Relaxed structures from a DFT study of the Si vacancy at the threading edge (a-type) dislocation in SiC (P63mc)

They can include metastable forms and reference structures, such as a clean host or a free molecule. Learned potentials proposed many of the starting structures, and made any amorphous part.

The defect in the dipole's cell (C240Si239), relaxed in r2SCAN:
479
Lattice="13.9724 -16.1839 0.0157 16.7774 16.1839 -0.0009 0 0 10.0766" pbc="T T T"
Si 14.763 -13.971 0.015
Si 13.441 -11.278 0.014
Si 16.585 -11.32 0.015
Si 10.371 -11.247 0.013
Si 18.221 -8.598 0.014
Si 21.335 -8.566 0.019
Si 19.738 -5.775 0.026
Si 22.87 -5.754 0.029
Si 2.992 -3.258 0.006
Si 8.901 -3.32 0.009
Si 24.531 -3.054 0.021
Si 21.273 -2.928 0.013
Si 26.435 -0.412 0.025
Si 29.546 -0.443 0.015
Si 23.251 -0.293 0.049
Si 4.024 2.102 0.013
Si 7.675 2.09 0.025
Si 28.414 2.244 0.019
Si 25.367 2.306 0.036
Si 9.035 4.895 0.005
Si 10.488 7.672 0.003
Si 12.035 10.399 0.002
Si 13.713 13.076 0.002
Si 16.785 13.052 0.002
Si 4.794 -0.766 0.075
Si 7.109 -0.793 0.111
C 5.949 -3.46 1.849
C 19.231 -0.279 1.844
C 14.776 -13.971 1.906
C 10.358 -11.265 1.897
C 13.445 -11.289 1.904
C 16.6 -11.328 1.913
C 8.973 -8.588 1.885
C 12.009 -8.615 1.896
C 15.095 -8.605 1.905
C 18.221 -8.589 1.913
C 21.334 -8.559 1.918
C 7.481 -5.984 1.875
C 10.494 -5.958 1.887
C 13.52 -5.913 1.896
C 16.609 -5.864 1.902
C 19.74 -5.759 1.925
C 22.867 -5.738 1.924
C 8.906 -3.348 1.884
C 3.001 -3.25 1.888
C 11.856 -3.224 1.893
C 14.894 -3.175 1.893
C 18.019 -3.085 1.897
C 24.539 -3.056 1.918
C 21.256 -2.879 1.931
C 4.66 -0.679 1.925
C 7.289 -0.749 1.937
C 1.799 -0.49 1.877
C 10.053 -0.542 1.884
C 13.021 -0.469 1.884
C 16.081 -0.416 1.878
C 26.408 -0.413 1.911
C 29.523 -0.443 1.902
C 23.151 -0.296 1.942
C 4.08 2.095 1.897
C 7.539 2.062 1.904
C 10.856 2.208 1.894
C 28.384 2.241 1.907
C 14.028 2.274 1.885
C 17.157 2.339 1.879
C 25.228 2.3 1.916
C 20.303 2.588 1.85
C 22.065 2.575 1.863
C 5.82 4.799 1.899
C 9.007 4.873 1.906
C 12.156 4.957 1.893
C 15.237 5.001 1.881
C 24.132 5.041 1.876
C 18.231 5.09 1.864
C 21.181 5.253 1.856
C 10.477 7.667 1.9
C 13.582 7.685 1.89
C 16.628 7.71 1.88
C 19.64 7.738 1.871
C 22.721 7.698 1.873
C 21.188 10.242 1.873
C 12.036 10.392 1.896
C 15.124 10.379 1.887
C 18.158 10.353 1.881
C 16.784 13.044 1.888
C 13.718 13.07 1.893
Si 21.131 -0.928 2.415
Si 13.11 -14.861 2.533
Si 11.85 -12.172 2.531
Si 14.973 -12.193 2.528
Si 10.462 -9.499 2.528
Si 13.534 -9.506 2.53
Si 16.65 -9.511 2.531
Si 19.785 -9.527 2.531
Si 5.943 -6.781 2.52
Si 8.987 -6.85 2.523
Si 12.014 -6.842 2.526
Si 15.08 -6.8 2.527
Si 18.199 -6.739 2.535
Si 21.313 -6.695 2.54
Si 7.451 -4.273 2.515
Si 4.435 -4.227 2.515
Si 10.418 -4.204 2.521
Si 13.412 -4.121 2.522
Si 16.504 -4.049 2.523
Si 26.089 -3.99 2.54
Si 19.691 -3.881 2.545
Si 5.968 -1.763 2.51
Si 8.731 -1.602 2.52
Si 3.167 -1.491 2.534
Si 11.6 -1.435 2.517
Si 14.62 -1.378 2.512
Si 17.751 -1.282 2.495
Si 24.728 -1.265 2.542
Si 27.916 -1.333 2.536
Si 5.706 0.967 2.471
Si 9.349 1.184 2.505
Si 2.319 1.258 2.509
Si 12.553 1.308 2.511
Si 15.691 1.363 2.509
Si 26.727 1.357 2.537
Si 18.893 1.492 2.497
Si 23.477 1.467 2.539
Si 4.194 3.905 2.504
Si 7.439 3.887 2.502
Si 10.642 4.007 2.511
Si 13.759 4.064 2.512
Si 16.811 4.115 2.506
Si 25.553 4.066 2.528
Si 19.785 4.289 2.502
Si 22.569 4.272 2.511
Si 8.94 6.709 2.521
Si 12.057 6.765 2.519
Si 15.133 6.786 2.515
Si 18.156 6.837 2.514
Si 24.201 6.78 2.522
Si 21.174 6.926 2.516
Si 19.648 9.45 2.518
Si 10.464 9.499 2.525
Si 13.579 9.48 2.52
Si 16.634 9.473 2.518
Si 18.243 12.099 2.521
Si 15.225 12.157 2.52
Si 17.014 14.817 2.518
Si 22.886 -3.874 2.551
C 20.736 -0.555 4.211
C 5.951 -1.849 4.327
C 13.176 -14.864 4.43
C 11.888 -12.177 4.426
C 14.998 -12.192 4.428
C 10.476 -9.508 4.42
C 13.546 -9.511 4.426
C 16.658 -9.51 4.433
C 19.788 -9.538 4.441
C 8.99 -6.862 4.406
C 12.014 -6.855 4.417
C 5.937 -6.796 4.4
C 15.078 -6.807 4.427
C 18.203 -6.742 4.442
C 21.319 -6.709 4.448
C 4.43 -4.256 4.387
C 7.451 -4.306 4.391
C 10.414 -4.231 4.405
C 13.39 -4.139 4.417
C 16.491 -4.06 4.427
C 26.128 -4.014 4.441
C 8.756 -1.68 4.402
C 3.214 -1.511 4.409
C 11.55 -1.462 4.413
C 14.545 -1.403 4.407
C 17.628 -1.299 4.384
C 24.911 -1.304 4.427
C 28.003 -1.35 4.431
C 5.637 1.055 4.413
C 9.314 1.181 4.42
C 2.362 1.265 4.419
C 12.479 1.298 4.413
C 15.58 1.35 4.4
C 26.83 1.346 4.426
C 23.699 1.432 4.413
C 18.64 1.513 4.374
C 4.198 3.918 4.415
C 7.426 3.862 4.418
C 10.618 3.997 4.416
C 13.72 4.052 4.41
C 16.755 4.112 4.399
C 25.601 4.056 4.421
C 19.72 4.283 4.379
C 22.635 4.253 4.388
C 8.932 6.693 4.424
C 12.048 6.751 4.419
C 15.12 6.778 4.411
C 18.139 6.831 4.399
C 24.214 6.775 4.408
C 21.173 6.897 4.39
C 19.649 9.432 4.396
C 10.476 9.472 4.43
C 13.588 9.468 4.418
C 16.639 9.465 4.407
C 15.255 12.143 4.413
C 18.264 12.087 4.401
C 17.077 14.802 4.414
C 19.721 -3.869 4.462
C 22.949 -3.949 4.464
C 21.82 -1.248 4.749
Si 13.469 -11.293 5.049
Si 16.61 -11.328 5.044
Si 8.98 -8.594 5.045
Si 12.016 -8.622 5.047
Si 15.098 -8.61 5.047
Si 7.474 -6.007 5.042
Si 10.488 -5.974 5.043
Si 13.51 -5.924 5.044
Si 16.6 -5.87 5.048
Si 5.945 -3.505 5.045
Si 8.894 -3.406 5.048
Si 3.03 -3.265 5.035
Si 11.826 -3.241 5.04
Si 14.858 -3.186 5.038
Si 17.992 -3.075 5.043
Si 4.779 -0.692 5.002
Si 12.944 -0.484 5.04
Si 15.976 -0.431 5.022
Si 19.011 -0.222 4.97
Si 7.528 2.019 5.042
Si 4.083 2.111 5.024
Si 10.815 2.201 5.035
Si 13.954 2.261 5.029
Si 17.012 2.346 5.015
Si 25.362 2.292 5.046
Si 5.817 4.79 5.034
Si 8.993 4.85 5.03
Si 12.136 4.943 5.033
Si 15.205 4.994 5.032
Si 24.163 5.037 5.045
Si 18.196 5.087 5.031
Si 21.18 5.186 5.019
Si 10.48 7.642 5.039
Si 13.58 7.673 5.037
Si 16.624 7.705 5.034
Si 19.643 7.713 5.035
Si 22.713 7.674 5.039
Si 21.186 10.225 5.038
Si 18.172 10.34 5.036
Si 12.057 10.372 5.042
Si 15.141 10.37 5.038
Si 16.824 13.033 5.038
Si 13.768 13.059 5.04
Si 14.821 -13.974 5.05
Si 10.391 -11.27 5.051
Si 18.223 -8.597 5.052
Si 21.333 -8.574 5.055
Si 19.748 -5.771 5.06
Si 22.895 -5.789 5.062
Si 24.614 -3.084 5.064
Si 7.264 -1.009 5.098
Si 9.981 -0.56 5.062
Si 1.883 -0.496 5.058
Si 29.607 -0.451 5.058
Si 26.536 -0.425 5.053
Si 23.482 -0.334 5.059
Si 28.457 2.237 5.05
Si 22.371 2.541 5.073
Si 19.989 2.574 5.055
Si 21.399 -3.051 5.163
C 14.819 -13.973 6.945
C 10.4 -11.255 6.938
C 13.467 -11.282 6.94
C 16.604 -11.322 6.94
C 8.99 -8.569 6.925
C 12.018 -8.605 6.934
C 15.097 -8.603 6.941
C 7.479 -5.979 6.915
C 10.486 -5.943 6.925
C 13.512 -5.909 6.934
C 16.605 -5.87 6.944
C 5.945 -3.485 6.906
C 3.026 -3.264 6.905
C 8.868 -3.339 6.914
C 11.817 -3.222 6.925
C 14.865 -3.182 6.929
C 18.001 -3.097 6.938
C 5.122 -0.775 6.877
C 6.77 -0.8 6.89
C 2.006 -0.504 6.941
C 9.824 -0.548 6.94
C 12.901 -0.479 6.928
C 29.638 -0.452 6.946
C 15.952 -0.44 6.913
C 26.554 -0.426 6.948
C 18.987 -0.345 6.858
C 23.524 -0.347 6.936
C 4.085 2.11 6.928
C 7.607 2.084 6.938
C 10.844 2.217 6.932
C 28.479 2.238 6.941
C 13.946 2.268 6.922
C 16.952 2.328 6.907
C 25.45 2.292 6.937
C 19.783 2.591 6.899
C 22.609 2.58 6.911
C 5.829 4.779 6.936
C 9.017 4.884 6.927
C 12.147 4.965 6.927
C 15.207 5.007 6.922
C 18.185 5.113 6.911
C 24.185 5.071 6.924
C 21.181 5.212 6.883
C 10.48 7.662 6.935
C 13.58 7.689 6.928
C 16.621 7.724 6.918
C 19.642 7.735 6.908
C 22.717 7.701 6.912
C 21.186 10.245 6.91
C 12.045 10.386 6.937
C 15.136 10.384 6.926
C 18.169 10.353 6.915
C 16.824 13.041 6.921
C 13.752 13.063 6.93
C 18.224 -8.602 6.95
C 21.335 -8.574 6.955
C 19.744 -5.779 6.961
C 22.871 -5.762 6.966
C 24.571 -3.075 6.961
C 21.291 -2.95 7.029
Si 4.569 -2.482 7.546
Si 17.363 0.549 7.535
Si 20.125 0.896 7.514
Si 22.332 0.878 7.542
Si 15.397 3.221 7.55
Si 13.304 -13.06 7.572
Si 16.489 -13.122 7.573
Si 18.216 -10.454 7.572
Si 11.955 -10.378 7.57
Si 15.054 -10.406 7.569
Si 8.939 -10.303 7.569
Si 7.482 -7.691 7.563
Si 10.507 -7.699 7.566
Si 13.55 -7.702 7.566
Si 16.648 -7.693 7.569
Si 19.769 -7.644 7.577
Si 5.949 -5.166 7.563
Si 8.958 -5.083 7.567
Si 11.963 -5.007 7.562
Si 15.018 -4.981 7.562
Si 18.127 -4.913 7.566
Si 24.474 -4.881 7.58
Si 21.296 -4.824 7.613
Si 7.337 -2.536 7.569
Si 10.251 -2.328 7.563
Si 13.266 -2.268 7.557
Si 16.34 -2.222 7.554
Si 26.224 -2.199 7.578
Si 19.508 -2.099 7.551
Si 23.044 -2.099 7.596
Si 3.735 0.34 7.568
Si 8.101 0.334 7.586
Si 0.523 0.442 7.563
Si 11.266 0.44 7.565
Si 14.343 0.486 7.553
Si 25.115 0.529 7.592
Si 28.161 0.47 7.577
Si 5.837 2.915 7.572
Si 9.16 3.078 7.559
Si 12.338 3.171 7.555
Si 27.01 3.161 7.573
Si 24.091 3.345 7.576
Si 18.303 3.38 7.556
Si 21.195 3.525 7.552
Si 7.398 5.75 7.559
Si 10.548 5.84 7.558
Si 13.651 5.897 7.556
Si 16.669 5.968 7.554
Si 19.663 6.02 7.55
Si 22.706 5.99 7.557
Si 21.181 8.536 7.557
Si 8.908 8.57 7.566
Si 12.029 8.582 7.56
Si 15.103 8.609 7.556
Si 18.137 8.61 7.554
Si 19.715 11.176 7.556
Si 13.62 11.282 7.559
Si 16.688 11.272 7.556
Si 18.402 13.909 7.556
Si 15.352 13.96 7.558
C 8.923 -10.299 9.45
C 7.486 -7.672 9.44
C 5.954 -5.134 9.434
C 8.976 -5.064 9.449
C 4.511 -2.469 9.429
C 7.394 -2.494 9.435
C 3.542 0.365 9.436
C 8.3 0.371 9.442
C 11.375 0.461 9.447
C 14.436 0.502 9.445
C 17.498 0.57 9.427
C 20.408 0.902 9.39
C 22.023 0.884 9.412
C 15.45 3.24 9.446
C 18.357 3.387 9.435
C 21.2 3.594 9.369
C 16.686 5.976 9.439
C 19.664 6.047 9.423
C 22.713 6.015 9.428
C 15.102 8.618 9.45
C 18.132 8.622 9.439
C 21.187 8.551 9.437
C 19.701 11.183 9.444
C 16.669 11.283 9.449
C 18.35 13.919 9.447
C 14.393 -15.732 9.464
C 13.259 -13.053 9.471
C 16.455 -13.115 9.477
C 18.216 -10.457 9.479
C 11.937 -10.371 9.464
C 15.041 -10.4 9.472
C 10.507 -7.691 9.454
C 13.55 -7.692 9.464
C 16.653 -7.687 9.472
C 19.769 -7.632 9.484
C 11.979 -4.991 9.457
C 15.036 -4.969 9.462
C 18.142 -4.902 9.469
C 24.456 -4.867 9.482
C 21.296 -4.808 9.511
C 10.302 -2.305 9.451
C 13.318 -2.253 9.454
C 16.393 -2.21 9.455
C 26.167 -2.193 9.477
C 19.565 -2.087 9.455
C 22.975 -2.093 9.494
C 24.963 0.539 9.488
C 28.069 0.478 9.47
C 5.842 2.872 9.469
C 9.196 3.094 9.467
C 12.384 3.187 9.457
C 26.958 3.17 9.469
C 24.042 3.344 9.455
C 7.4 5.752 9.467
C 10.562 5.853 9.464
C 13.669 5.91 9.453
C 8.907 8.58 9.471
C 12.027 8.593 9.46
C 13.6 11.292 9.456
C 15.3 13.967 9.452
Si 8.979 -8.562 10.083
Si 12.01 -8.597 10.086
Si 15.091 -8.597 10.087
Si 7.479 -5.956 10.081
Si 10.495 -5.934 10.082
Si 13.522 -5.897 10.082
Si 16.614 -5.859 10.083
Si 5.946 -3.421 10.065
Si 11.855 -3.203 10.082
Si 14.902 -3.163 10.078
Si 18.035 -3.078 10.074
Si 1.873 -0.494 10.07
Si 9.965 -0.525 10.08
Si 12.996 -0.461 10.074
Si 16.066 -0.412 10.066
Si 19.184 -0.283 10.059
Si 10.906 2.228 10.079
Si 14.016 2.281 10.073
Si 17.037 2.341 10.074
Si 19.896 2.585 10.055
Si 22.494 2.573 10.072
Si 5.829 4.775 10.075
Si 12.174 4.976 10.076
Si 15.237 5.019 10.071
Si 18.218 5.12 10.069
Si 24.155 5.074 10.082
Si 21.184 5.243 10.07
Si 13.588 7.699 10.075
Si 16.629 7.728 10.073
Si 22.721 7.716 10.077
Si 19.645 7.753 10.074
Si 21.191 10.267 10.078
Si 15.125 10.392 10.076
Si 18.158 10.359 10.076

The defect in the dipole's cell (C240Si239, charge +2), relaxed in r2SCAN:
479
Lattice="13.9724 -16.1839 0.0157 16.7774 16.1839 -0.0009 0 0 10.0766" pbc="T T T"
Si 14.809 -13.965 0.015
Si 13.479 -11.268 0.015
Si 16.609 -11.304 0.015
Si 10.415 -11.242 0.02
Si 8.994 -8.572 0.013
Si 12.032 -8.592 0.012
Si 10.501 -5.94 0.008
Si 19.751 -5.738 0.014
Si 3.009 -3.271 0.005
Si 8.903 -3.33 0.009
Si 11.85 -3.202 0.007
Si 24.575 -3.046 0.015
Si 9.948 -0.523 0.004
Si 26.502 -0.412 0.018
Si 29.595 -0.445 0.015
Si 19.171 -0.262 0.026
Si 23.338 -0.279 0.018
Si 4.047 2.109 0.013
Si 7.652 2.1 0.022
Si 28.481 2.248 0.019
Si 25.444 2.302 0.021
Si 24.177 5.049 0.012
Si 13.749 13.076 -0.002
Si 4.806 -0.772 0.076
Si 7.112 -0.8 0.11
C 5.958 -3.475 1.849
C 16.848 2.404 1.834
C 19.713 2.604 1.81
C 18.152 5.114 1.843
C 14.831 -13.968 1.906
C 10.418 -11.258 1.903
C 13.487 -11.28 1.905
C 16.625 -11.312 1.912
C 8.99 -8.607 1.892
C 12.033 -8.611 1.899
C 15.114 -8.591 1.904
C 18.234 -8.56 1.909
C 21.334 -8.53 1.911
C 7.483 -6.013 1.877
C 10.5 -5.97 1.89
C 13.528 -5.908 1.897
C 16.617 -5.844 1.9
C 19.759 -5.712 1.915
C 22.891 -5.731 1.909
C 8.907 -3.366 1.884
C 3.022 -3.267 1.886
C 11.852 -3.228 1.895
C 14.886 -3.168 1.895
C 18.019 -3.051 1.899
C 24.605 -3.054 1.914
C 21.365 -2.881 1.91
C 7.296 -0.759 1.936
C 4.675 -0.682 1.926
C 1.831 -0.495 1.876
C 10.036 -0.544 1.884
C 12.976 -0.459 1.884
C 15.987 -0.394 1.88
C 26.515 -0.41 1.906
C 29.581 -0.446 1.902
C 23.402 -0.276 1.933
C 18.94 -0.113 1.853
C 4.102 2.098 1.899
C 7.51 2.061 1.904
C 10.784 2.215 1.889
C 28.488 2.245 1.906
C 13.888 2.296 1.871
C 25.441 2.303 1.915
C 22.501 2.459 1.895
C 5.821 4.819 1.895
C 8.982 4.892 1.899
C 12.109 4.978 1.884
C 15.163 5.038 1.866
C 24.175 5.001 1.899
C 21.202 5.12 1.881
C 22.726 7.644 1.877
C 10.47 7.685 1.891
C 13.565 7.704 1.88
C 16.613 7.718 1.87
C 19.659 7.684 1.873
C 21.202 10.212 1.872
C 18.18 10.326 1.879
C 12.052 10.4 1.889
C 15.138 10.379 1.881
C 16.816 13.029 1.886
C 13.76 13.067 1.889
Si 18.38 1.545 2.433
Si 13.196 -14.864 2.533
Si 11.915 -12.166 2.535
Si 15.015 -12.186 2.529
Si 10.498 -9.494 2.532
Si 13.563 -9.497 2.532
Si 16.67 -9.493 2.53
Si 19.791 -9.505 2.528
Si 8.996 -6.864 2.526
Si 5.948 -6.819 2.521
Si 12.027 -6.841 2.528
Si 15.092 -6.789 2.527
Si 18.213 -6.709 2.53
Si 21.323 -6.668 2.534
Si 4.449 -4.25 2.513
Si 7.454 -4.294 2.515
Si 10.419 -4.215 2.522
Si 13.408 -4.123 2.523
Si 16.504 -4.039 2.524
Si 26.134 -3.993 2.535
Si 22.962 -3.907 2.548
Si 19.712 -3.836 2.545
Si 5.976 -1.773 2.51
Si 8.728 -1.62 2.521
Si 3.189 -1.505 2.533
Si 11.571 -1.441 2.517
Si 14.559 -1.382 2.508
Si 17.663 -1.267 2.493
Si 24.893 -1.279 2.543
Si 27.995 -1.345 2.535
Si 5.712 0.975 2.472
Si 9.29 1.179 2.502
Si 2.364 1.254 2.508
Si 12.444 1.318 2.504
Si 15.475 1.387 2.486
Si 26.895 1.354 2.533
Si 4.21 3.915 2.504
Si 7.424 3.898 2.5
Si 10.597 4.021 2.505
Si 13.686 4.09 2.5
Si 25.648 4.072 2.535
Si 16.7 4.162 2.484
Si 19.671 4.308 2.476
Si 8.931 6.73 2.515
Si 12.036 6.784 2.511
Si 15.102 6.813 2.504
Si 18.128 6.846 2.5
Si 21.189 6.843 2.513
Si 24.224 6.754 2.522
Si 19.669 9.412 2.515
Si 10.478 9.508 2.518
Si 13.586 9.491 2.513
Si 16.64 9.473 2.512
Si 15.256 12.15 2.517
Si 18.268 12.077 2.519
Si 17.059 14.803 2.517
Si 23.861 1.493 2.579
Si 22.654 4.178 2.555
Si 21.839 -1.169 2.673
Si 21.011 1.772 2.746
C 5.954 -1.865 4.327
C 13.227 -14.867 4.433
C 11.932 -12.173 4.43
C 15.03 -12.189 4.429
C 10.502 -9.506 4.424
C 13.569 -9.505 4.427
C 16.676 -9.495 4.432
C 19.794 -9.517 4.437
C 8.994 -6.886 4.41
C 12.025 -6.855 4.419
C 5.944 -6.837 4.401
C 15.088 -6.797 4.427
C 18.216 -6.713 4.437
C 21.326 -6.676 4.44
C 4.441 -4.283 4.386
C 7.453 -4.33 4.391
C 10.413 -4.245 4.405
C 13.387 -4.139 4.418
C 16.486 -4.051 4.428
C 26.14 -3.981 4.437
C 19.721 -3.819 4.449
C 8.751 -1.698 4.401
C 3.229 -1.528 4.407
C 11.526 -1.47 4.411
C 14.502 -1.407 4.404
C 17.58 -1.323 4.384
C 28.035 -1.347 4.43
C 24.914 -1.224 4.43
C 5.655 1.055 4.416
C 9.271 1.178 4.42
C 2.396 1.258 4.419
C 12.408 1.306 4.41
C 26.899 1.35 4.428
C 15.461 1.371 4.391
C 18.421 1.519 4.352
C 4.213 3.924 4.414
C 7.416 3.872 4.415
C 10.588 4.009 4.41
C 13.678 4.072 4.401
C 16.709 4.137 4.384
C 25.66 4.067 4.432
C 19.708 4.26 4.355
C 8.926 6.716 4.418
C 24.217 6.73 4.41
C 12.035 6.772 4.41
C 15.104 6.797 4.399
C 18.137 6.819 4.385
C 21.205 6.799 4.392
C 19.671 9.387 4.394
C 10.479 9.499 4.422
C 13.59 9.487 4.411
C 16.649 9.459 4.4
C 15.276 12.142 4.409
C 18.285 12.063 4.398
C 17.105 14.789 4.413
C 22.955 -3.91 4.457
C 21.827 -1.145 4.456
C 23.702 1.607 4.528
C 22.685 4.015 4.509
Si 19.853 2.525 4.898
Si 16.635 -11.317 5.045
Si 15.117 -8.599 5.048
Si 18.237 -8.575 5.049
Si 21.334 -8.548 5.049
Si 7.478 -6.03 5.044
Si 10.494 -5.986 5.046
Si 13.517 -5.92 5.045
Si 16.606 -5.86 5.047
Si 19.76 -5.736 5.05
Si 5.951 -3.52 5.045
Si 8.893 -3.421 5.048
Si 3.046 -3.282 5.034
Si 11.818 -3.246 5.042
Si 14.847 -3.186 5.041
Si 17.989 -3.087 5.049
Si 4.787 -0.701 5.002
Si 12.895 -0.473 5.042
Si 15.869 -0.393 5.036
Si 7.502 2.02 5.039
Si 4.105 2.112 5.025
Si 10.76 2.21 5.033
Si 13.86 2.286 5.028
Si 16.855 2.389 5.026
Si 5.821 4.806 5.032
Si 8.973 4.868 5.025
Si 12.099 4.965 5.026
Si 15.158 5.023 5.021
Si 18.169 5.089 5.018
Si 22.719 7.639 5.044
Si 10.471 7.667 5.032
Si 13.566 7.695 5.029
Si 16.62 7.706 5.026
Si 19.661 7.666 5.03
Si 21.198 10.2 5.038
Si 18.19 10.316 5.031
Si 12.061 10.397 5.036
Si 15.152 10.371 5.033
Si 16.849 13.02 5.036
Si 13.793 13.063 5.038
Si 14.866 -13.972 5.053
Si 10.45 -11.255 5.061
Si 13.51 -11.284 5.052
Si 8.998 -8.612 5.052
Si 12.042 -8.616 5.051
Si 22.901 -5.751 5.055
Si 24.62 -3.042 5.057
Si 21.395 -2.899 5.075
Si 7.264 -1.018 5.095
Si 9.959 -0.562 5.062
Si 1.909 -0.504 5.059
Si 29.645 -0.455 5.059
Si 26.572 -0.416 5.058
Si 23.413 -0.281 5.072
Si 18.691 -0.132 5.092
Si 28.526 2.245 5.06
Si 25.495 2.332 5.089
Si 24.226 5.022 5.08
Si 21.199 5.093 5.053
C 22.9 2.69 5.188
C 22.659 2.568 6.661
C 19.827 2.55 6.788
C 14.856 -13.969 6.946
C 10.432 -11.253 6.946
C 13.498 -11.275 6.942
C 16.625 -11.309 6.94
C 9.001 -8.585 6.93
C 12.036 -8.601 6.937
C 15.113 -8.59 6.941
C 18.235 -8.576 6.947
C 21.336 -8.544 6.948
C 7.485 -5.998 6.917
C 10.492 -5.951 6.927
C 13.519 -5.902 6.935
C 16.612 -5.851 6.943
C 19.753 -5.738 6.95
C 5.953 -3.498 6.906
C 3.04 -3.279 6.903
C 8.87 -3.35 6.914
C 11.814 -3.222 6.925
C 14.86 -3.169 6.93
C 18.003 -3.073 6.942
C 5.131 -0.783 6.875
C 6.771 -0.806 6.888
C 2.032 -0.51 6.94
C 9.807 -0.549 6.939
C 12.873 -0.469 6.927
C 29.674 -0.453 6.946
C 15.916 -0.417 6.915
C 26.597 -0.421 6.947
C 18.958 -0.319 6.881
C 23.561 -0.344 6.932
C 4.104 2.115 6.928
C 7.589 2.092 6.935
C 10.807 2.229 6.928
C 28.526 2.243 6.946
C 13.898 2.289 6.917
C 16.904 2.353 6.899
C 5.832 4.799 6.934
C 9 4.903 6.921
C 12.12 4.985 6.918
C 15.181 5.028 6.906
C 18.184 5.107 6.89
C 24.206 5.054 6.94
C 21.191 5.188 6.899
C 10.474 7.687 6.927
C 13.574 7.706 6.918
C 16.625 7.72 6.908
C 19.655 7.707 6.905
C 22.727 7.674 6.916
C 21.198 10.224 6.91
C 18.185 10.336 6.91
C 12.054 10.404 6.929
C 15.149 10.384 6.92
C 16.847 13.031 6.919
C 13.778 13.067 6.926
C 22.88 -5.728 6.956
C 24.593 -3.052 6.954
C 21.309 -2.867 6.973
C 25.506 2.297 6.956
Si 4.579 -2.491 7.545
Si 20.143 0.884 7.512
Si 22.361 0.867 7.478
Si 15.337 3.257 7.543
Si 18.299 3.372 7.494
Si 21.231 3.493 7.484
Si 13.622 5.919 7.545
Si 16.654 5.969 7.539
Si 15.104 8.612 7.548
Si 18.147 8.595 7.548
Si 13.352 -13.052 7.575
Si 16.519 -13.111 7.573
Si 11.991 -10.369 7.576
Si 15.081 -10.392 7.571
Si 18.229 -10.432 7.57
Si 8.971 -10.308 7.586
Si 7.492 -7.705 7.568
Si 10.522 -7.703 7.57
Si 13.566 -7.693 7.568
Si 16.661 -7.674 7.568
Si 19.777 -7.612 7.57
Si 22.878 -7.585 7.572
Si 5.957 -5.178 7.563
Si 8.963 -5.092 7.568
Si 11.966 -5.007 7.564
Si 15.021 -4.97 7.564
Si 18.132 -4.894 7.565
Si 24.489 -4.86 7.569
Si 21.311 -4.775 7.577
Si 7.341 -2.543 7.568
Si 10.245 -2.329 7.563
Si 13.254 -2.26 7.559
Si 16.328 -2.21 7.558
Si 26.256 -2.196 7.574
Si 19.519 -2.091 7.557
Si 23.069 -2.083 7.586
Si 3.756 0.341 7.568
Si 8.088 0.339 7.585
Si 0.559 0.443 7.564
Si 11.233 0.452 7.565
Si 14.291 0.511 7.559
Si 25.162 0.522 7.586
Si 28.208 0.472 7.579
Si 17.289 0.596 7.561
Si 5.84 2.929 7.571
Si 9.13 3.095 7.555
Si 12.288 3.194 7.55
Si 27.073 3.172 7.59
Si 24.142 3.333 7.569
Si 7.391 5.776 7.554
Si 10.526 5.864 7.55
Si 19.664 6.001 7.555
Si 22.72 5.975 7.571
Si 21.191 8.518 7.558
Si 12.024 8.601 7.551
Si 19.729 11.163 7.554
Si 13.637 11.286 7.554
Si 16.706 11.263 7.552
Si 18.423 13.902 7.555
Si 15.382 13.957 7.556
C 7.493 -7.697 9.445
C 5.962 -5.151 9.434
C 4.522 -2.477 9.428
C 7.4 -2.502 9.434
C 3.563 0.369 9.436
C 8.289 0.378 9.441
C 11.349 0.475 9.446
C 14.396 0.527 9.446
C 17.451 0.6 9.43
C 20.415 0.892 9.39
C 22.049 0.879 9.38
C 12.33 3.21 9.447
C 15.376 3.271 9.423
C 24.065 3.309 9.44
C 18.316 3.38 9.371
C 21.213 3.525 9.362
C 13.637 5.93 9.439
C 16.665 5.976 9.422
C 19.675 6.009 9.432
C 22.724 5.978 9.44
C 21.197 8.524 9.438
C 15.102 8.62 9.44
C 18.146 8.599 9.436
C 19.716 11.166 9.442
C 13.619 11.296 9.45
C 16.69 11.272 9.446
C 18.372 13.913 9.446
C 14.429 -15.728 9.463
C 16.484 -13.102 9.477
C 13.305 -13.044 9.471
C 11.968 -10.366 9.467
C 15.065 -10.385 9.472
C 18.227 -10.431 9.477
C 8.944 -10.317 9.465
C 10.518 -7.7 9.457
C 13.564 -7.683 9.465
C 16.663 -7.665 9.47
C 19.776 -7.595 9.477
C 22.879 -7.573 9.476
C 8.98 -5.078 9.45
C 11.982 -4.991 9.459
C 15.039 -4.954 9.462
C 18.146 -4.873 9.468
C 21.311 -4.761 9.485
C 24.475 -4.847 9.472
C 10.299 -2.305 9.452
C 13.309 -2.242 9.455
C 16.383 -2.186 9.458
C 26.206 -2.185 9.473
C 19.572 -2.056 9.476
C 23.019 -2.07 9.49
C 25.024 0.545 9.478
C 28.118 0.485 9.47
C 5.844 2.888 9.468
C 9.165 3.111 9.463
C 27.014 3.176 9.475
C 7.392 5.781 9.461
C 10.538 5.878 9.454
C 12.023 8.612 9.45
C 15.331 13.967 9.451
Si 16.938 2.379 10.03
Si 19.824 2.566 10.023
Si 18.189 5.115 10.042
Si 15.109 -8.582 10.087
Si 18.232 -8.571 10.087
Si 21.334 -8.536 10.089
Si 7.485 -5.972 10.082
Si 13.529 -5.889 10.083
Si 16.62 -5.84 10.082
Si 22.883 -5.728 10.086
Si 5.954 -3.432 10.064
Si 14.893 -3.152 10.078
Si 18.032 -3.055 10.076
Si 21.314 -2.896 10.081
Si 1.904 -0.498 10.07
Si 12.961 -0.45 10.075
Si 16.019 -0.395 10.069
Si 10.855 2.243 10.074
Si 13.94 2.307 10.061
Si 22.535 2.526 10.078
Si 5.831 4.797 10.072
Si 9.014 4.917 10.076
Si 12.136 4.999 10.067
Si 15.192 5.046 10.056
Si 21.198 5.186 10.068
Si 10.479 7.696 10.071
Si 13.575 7.717 10.066
Si 16.624 7.729 10.063
Si 19.657 7.725 10.073
Si 22.729 7.69 10.08
Si 21.203 10.248 10.076
Si 18.175 10.342 10.073
Si 12.048 10.411 10.071
Si 15.139 10.393 10.07
Si 16.813 13.043 10.076
